Relaxed surfaces of Sr10P6O25 (P3)

Miller indices refer to the conventional cell with roughly a = 9.7 Å, c = 7.2 Å. A slab's termination, or an adsorbate's site, needn't be the most stable one. Unless it was free, the lattice is the bulk crystal's, which may come from another functional.

A (0001) slab (50 O, 12 P and 20 Sr atoms), relaxed in r2SCAN with the first 33 atoms held:
82
Lattice="9.7439 0 0 -4.872 8.4385 0 0 0 29.715" pbc="T T F"
O 0.12 1.818 12.776
O -3.357 7.425 12.776
O 3.237 7.633 12.776
P -1.217 2.564 13.017
P 3.26 6.102 13.017
P -2.043 8.21 13.017
Sr 6.042 0.519 13.06
Sr 2.301 2.946 13.06
O -0.945 4.082 13.1
Sr 6.273 4.973 13.06
O 1.81 5.579 13.1
O -0.865 7.216 13.1
O 2.641 0.58 14.316
O 7.921 1.997 14.316
O 4.054 5.861 14.316
Sr 0 0 14.751
Sr 0 5.626 14.964
O 1.71 3.604 15.369
O -2.606 5.156 15.369
O 0.896 8.117 15.369
O 4.872 2.813 15.943
O 7.959 0.001 16.596
Sr 3.66 0.916 16.601
O 0.894 1.545 16.596
Sr 7.12 2.712 16.601
Sr 3.835 4.811 16.601
O 5.763 6.892 16.596
P 1.067 3.075 16.672
P -2.742 5.977 16.672
P 1.675 7.825 16.672
O -0.288 3.794 16.834
O 1.73 6.292 16.834
O -1.442 6.791 16.834
Sr 0 5.626 7.81
O 1.854 3.748 8.21
O -2.553 4.959 8.21
O 0.699 8.17 8.21
O 7.761 0.183 9.432
O 1.15 1.626 9.432
P 1.15 3.156 9.444
P -2.714 5.865 9.444
O 5.705 6.629 9.432
P 1.564 7.856 9.444
Sr 3.658 0.909 9.473
Sr 7.128 2.713 9.473
O -0.282 3.756 9.454
Sr 3.83 4.816 9.473
O 1.76 6.316 9.454
O -1.478 6.805 9.454
O 4.872 2.813 9.69
Sr 0 0 10.826
O 1.826 3.665 10.75
O -2.611 5.025 10.75
O 0.785 8.188 10.75
Sr 0 5.626 11.229
O 3.097 0.822 11.938
O 7.484 2.271 11.938
O 4.035 5.346 11.938
O 1.946 3.454 17.894
O -2.854 5.026 17.894
O 0.908 8.397 17.894
Sr 0 0 18.231
Sr 0 5.626 18.589
O 3.209 0.943 19.295
O 7.322 2.308 19.295
O 4.084 5.187 19.295
O 0.007 1.806 20.013
O -3.311 7.53 20.013
O 3.305 7.541 20.013
Sr 6.058 0.367 20.19
Sr 2.161 3.009 20.19
Sr 6.397 5.063 20.19
P -1.344 2.503 20.387
P 3.376 6.023 20.387
P -2.032 8.35 20.387
O -1.082 4.002 20.569
O 1.947 5.5 20.569
O -0.865 7.374 20.569
O 2.436 0.727 21.645
O 7.896 1.746 21.645
O 4.284 5.965 21.645
Sr 0 0 21.803

A (01-11) slab (50 O, 12 P and 20 Sr atoms), relaxed in r2SCAN with the first 37 atoms held:
82
Lattice="9.7439 0 0 -4.872 11.1341 0 0 0 27.4301" pbc="T T F"
O -0.12 6.817 11.56
P 2.742 1.468 11.72
O -2.641 8.76 11.919
Sr 0 9.484 11.87
O 8.014 1.335 12.048
O 2.881 2.98 11.994
O 3.976 10.13 12.129
P 1.217 6.409 12.229
O 3.981 0.725 12.26
O 1.442 0.956 12.374
Sr -2.301 6.147 12.511
O 1.823 7.686 12.843
P 8.069 0.067 12.926
Sr 0 2.952 12.906
O 5.723 3.562 13.205
O 0.945 5.313 13.282
O 1.785 10.686 13.269
Sr 3.471 4.612 13.833
Sr -3.66 9.996 13.87
O 8.837 0.389 14.225
O -1.81 4.178 14.259
O -0.894 9.516 14.277
P 6.484 3.727 14.538
Sr 4.872 0.677 14.575
O 4.872 8.129 14.608
O -1.71 7.156 14.69
Sr 2.623 8.635 15.042
O 3.357 2.568 15.218
O 0.865 2.937 15.327
P -1.067 8.406 15.332
O 6.507 2.41 15.354
O 5.69 4.757 15.364
O 1.779 0.619 15.738
Sr 0 5.358 15.702
O 2.606 5.979 15.702
P 2.043 2.13 15.913
O 0.288 7.966 15.924
O 0.863 9.924 7.794
Sr 4.069 0.547 8.495
O -0.233 4.751 8.923
O 4.478 2.77 9.038
O 3.143 10.081 9.048
Sr -0.467 7.122 9.073
P 1.626 9.938 9.105
O 8.154 2.556 9.16
Sr 2.541 3.831 9.677
O -1.549 9.255 9.716
P -0.814 3.674 9.852
O 1.379 8.573 9.865
O 5.665 9.298 9.897
O 1.015 11.047 10.029
Sr -0.099 0.512 10.117
O -2.81 7.106 10.105
O 2.511 1.201 10.216
P -2.802 8.633 10.381
O 0.41 2.991 10.532
Sr 6.137 2.42 10.652
Sr 3.615 8.195 10.74
O -1.687 4.253 11.012
O 2.29 5.887 11.234
Sr 5.926 6.973 16.313
Sr 8.484 1.508 16.35
O -1.988 8.906 16.493
O 1.879 10.634 16.55
O 4.697 0.849 17.072
P 2.828 6.195 17.211
Sr 5.168 3.296 17.406
O 2.148 2.311 17.481
O 2.877 7.697 17.521
O -1.54 6.213 17.612
P 5.942 0.111 17.703
O -0.897 3.778 17.688
O 4.042 5.445 17.733
Sr -2.058 10.877 17.769
O 1.525 5.656 17.902
Sr 0.372 7.772 18.327
O 6.786 1.188 18.376
P -1.628 4.939 18.504
O 0.387 10.198 18.63
O 6.687 4.562 18.785
Sr 1.048 3.769 19.097
O -0.74 5.186 19.748

A (10-10) slab (50 O, 12 P and 20 Sr atoms), relaxed in r2SCAN with the first 40 atoms held:
82
Lattice="7.2637 0 0 0 9.7439 0 0 0 32.1148" pbc="T T F"
Sr 5.582 8.574 11.991
Sr 0.009 4.872 12.511
Sr 3.578 4.872 12.511
O 1.854 6.657 12.509
O 3.124 8.837 12.52
P 5.539 2.043 12.739
O 0.627 8.848 12.832
P 1.93 8.069 13.124
O 5.298 6.507 13.316
O 5.298 3.357 13.524
O 5.622 0.865 13.733
O 1.854 3.981 14.057
O 2.092 1.442 14.158
O 2.092 8.014 14.658
P 5.539 6.484 14.847
P 1.93 2.742 14.972
O 6.837 5.69 15.088
Sr 0.222 0 15.323
Sr 3.796 0 15.323
O 5.622 7.934 15.37
O 4.421 5.723 15.59
O 0.627 2.606 15.793
O 3.124 2.881 15.94
Sr 5.582 3.471 15.976
Sr 1.859 5.909 16.138
O 5.622 0.945 16.868
O 2.092 0.288 17.155
O 0.627 8.034 17.346
O 3.124 7.77 17.511
P 1.93 8.677 17.874
Sr 5.582 7.443 18.003
O 1.201 4.872 18.136
Sr 1.859 2.623 18.237
P 5.539 1.217 18.385
O 4.421 2.241 18.672
O 6.837 1.823 18.952
O 5.298 9.624 19.131
O 1.854 8.85 19.404
Sr 1.859 6.084 20.033
O 4.421 6.651 20.147
Sr 1.858 1.122 7.863
O 5.652 5.491 8.604
O 1.978 5.142 8.65
O 0.673 2.938 8.845
O 3.135 2.865 8.887
P 1.921 3.789 9.298
Sr 5.548 3.043 9.512
O 1.707 9.572 9.549
Sr 1.92 7.25 9.927
P 5.553 6.081 9.983
O 4.369 7.03 10.27
O 6.816 6.81 10.52
O 1.897 3.896 10.852
O 5.388 4.837 10.953
Sr 1.919 1.197 11.592
O 4.421 1.823 11.695
O 6.849 2.205 11.931
Sr 5.627 3.707 20.287
O 6.847 7.05 20.316
O 1.89 1.788 20.946
Sr 0.064 0.023 21.007
O 3.16 3.962 21.045
Sr 3.582 0.032 21.123
P 5.566 6.912 21.137
O 0.64 3.95 21.189
O 5.45 1.722 21.631
P 1.927 3.178 21.579
O 5.364 8.216 21.934
O 5.639 5.729 22.144
O 1.844 8.623 22.542
O 1.899 6.123 22.594
O 1.998 3.192 23.119
P 5.508 1.649 23.192
Sr 3.756 4.822 23.417
Sr 0.141 4.733 23.522
P 1.878 7.419 23.478
O 6.76 0.839 23.557
O 4.287 0.846 23.657
O 5.538 3.108 23.733
O 0.576 7.276 24.327
O 3.192 7.313 24.314
Sr 5.528 8.57 24.295

A (10-11) slab (50 O, 12 P and 20 Sr atoms), relaxed in r2SCAN with the first 37 atoms held:
82
Lattice="9.7439 0 0 4.872 11.1341 0 0 0 27.0835" pbc="T T F"
P 2.829 3.441 11.362
O 8.109 2.846 11.556
O 4.872 7.654 11.595
O 9.455 8.979 11.63
O 6.863 10.574 11.62
Sr 4.872 0.345 11.727
O 1.515 2.688 11.692
O 2.641 4.9 11.819
P 10.811 8.328 11.976
O 4.007 2.741 12.073
Sr 7.12 8.007 12.16
O 8.893 0.55 12.375
Sr 9.744 4.745 12.527
O 11.718 9.383 12.645
P 8.132 1.843 12.737
O 10.638 7.119 12.917
O 6.682 1.5 13.141
O 5.768 4.905 13.205
Sr 3.66 6.646 13.332
Sr 1.401 1.015 13.507
O 8.926 2.507 13.878
O 7.959 5.949 13.925
O 3.927 0.365 14.118
P 6.547 5.532 14.383
O 7.503 9.349 14.385
Sr 4.872 2.752 14.523
Sr 12.045 10.614 14.829
O 10.635 4.776 14.934
O 5.779 6.77 14.894
P 8.527 10.296 15.046
O 2.266 2.66 15.137
O 3.43 4.855 15.18
Sr 9.744 7.073 15.232
O 12.837 8.231 15.347
O 9.864 9.573 15.349
O 6.602 4.476 15.506
P 2.13 4.132 15.589
O 5.547 0.222 7.712
Sr 3.847 1.821 8.218
O 7.901 1.014 8.388
O 9.428 6.623 8.667
P 6.509 0.671 8.848
O 7.789 4.57 8.841
Sr 9.538 9.045 9.088
O 0.871 0.067 9.443
O 5.805 1.908 9.542
P 8.79 5.501 9.513
Sr 11.974 5.918 9.599
O 7.126 9.062 9.635
O 3.396 0.117 9.677
Sr 9.498 2.225 9.686
O 3.119 3.527 9.815
O 10.034 4.626 9.947
O 11.394 10.664 9.902
P 6.946 10.511 10.089
O 11.47 7.915 10.631
O 8.154 6.008 10.836
Sr 6.181 4.164 10.853
Sr 13.612 9.661 10.895
O 0.409 0.327 15.861
O 6.404 1.43 16.16
Sr 5.824 9.036 16.217
Sr 8.457 3.112 16.289
O 8.027 10.681 16.45
P 12.584 8.164 16.873
O 8.045 7.886 17.042
O 4.434 2.678 17.072
O 1.893 4.083 17.135
O 11.247 7.401 17.14
Sr 2.067 1.445 17.172
Sr 5.126 5.159 17.336
O 8.873 5.538 17.447
O 12.351 9.598 17.351
P 5.734 1.917 17.504
O 3.981 7.426 17.576
Sr 9.885 9.56 17.92
O 6.701 2.956 18.093
P 8.126 6.762 18.114
O 5.343 0.76 18.411
O 6.758 6.378 18.612
Sr 10.876 5.747 18.713
O 9.103 7.284 19.213
